Relaxed point defects in SrPbS2 (R-3m)

Each is one defect in a periodic cell, named by the atoms that it adds and removes. Nearby atoms may have rearranged, and its site needn't be the most stable one. Unless it was free, the lattice is the bulk crystal's, which may come from another functional.

One S vacancy (Pb16S31Sr16), relaxed in r2SCAN+rVV10:
63
Lattice="8.4629 -4.8861 -6.9329 0 9.7721 -6.9329 16.9259 9.7721 -6.9329" pbc="T T T"
Pb 21.169 9.798 -17.328
Pb 19.07 13.434 -17.328
S 12.678 7.32 -15.558
S 16.926 7.324 -15.589
S 21.174 7.32 -15.558
S 14.806 10.996 -15.589
S 19.046 10.996 -15.589
S 16.926 14.677 -15.558
Sr 14.81 8.55 -13.871
Sr 19.042 8.55 -13.871
Sr 16.926 12.216 -13.871
Sr 21.166 12.22 -13.883
Sr 12.689 4.882 -13.837
Sr 21.163 4.882 -13.837
Sr 10.572 8.548 -13.837
Sr 14.809 15.887 -13.837
S 16.926 9.772 -12.152
S 8.463 2.501 -12.121
S 6.398 6.078 -12.121
S 10.528 6.078 -12.121
S 14.82 6.105 -12.149
S 19.032 6.105 -12.149
S 12.697 9.782 -12.149
S 21.155 9.782 -12.149
S 14.803 13.43 -12.149
S 19.048 13.43 -12.149
Pb 8.463 -0.026 -10.363
Pb 12.682 0.026 -10.395
Pb 14.781 3.662 -10.395
Pb 6.541 3.777 -10.364
Pb 10.384 3.777 -10.364
Pb 8.463 7.105 -10.364
Pb 4.209 7.342 -10.363
Pb 12.717 7.342 -10.363
Pb 16.926 7.306 -10.411
Pb 6.364 10.97 -10.395
Pb 10.562 10.97 -10.395
Pb 14.79 11.005 -10.411
S 6.355 1.202 -8.656
S 10.57 1.202 -8.656
S 4.219 4.903 -8.656
S 12.707 4.903 -8.656
S 6.326 8.553 -8.656
S 10.6 8.553 -8.656
S 8.463 -2.423 -8.646
S 2.133 8.541 -8.646
S 14.793 8.541 -8.646
Sr 12.686 2.448 -6.95
Sr 8.463 9.762 -6.95
Sr 16.926 9.772 -6.98
Sr 6.354 -1.224 -6.904
Sr 8.463 2.371 -6.919
Sr 2.117 6.114 -6.904
Sr 6.285 6.144 -6.919
Sr 10.641 6.144 -6.919
S 6.384 3.686 -5.284
S 10.542 3.686 -5.284
S 8.463 7.286 -5.284
S 8.463 0.043 -5.209
S 4.269 7.308 -5.209
S 12.657 7.308 -5.209
Pb 2.136 1.233 -3.478
Pb 8.463 4.886 -3.507
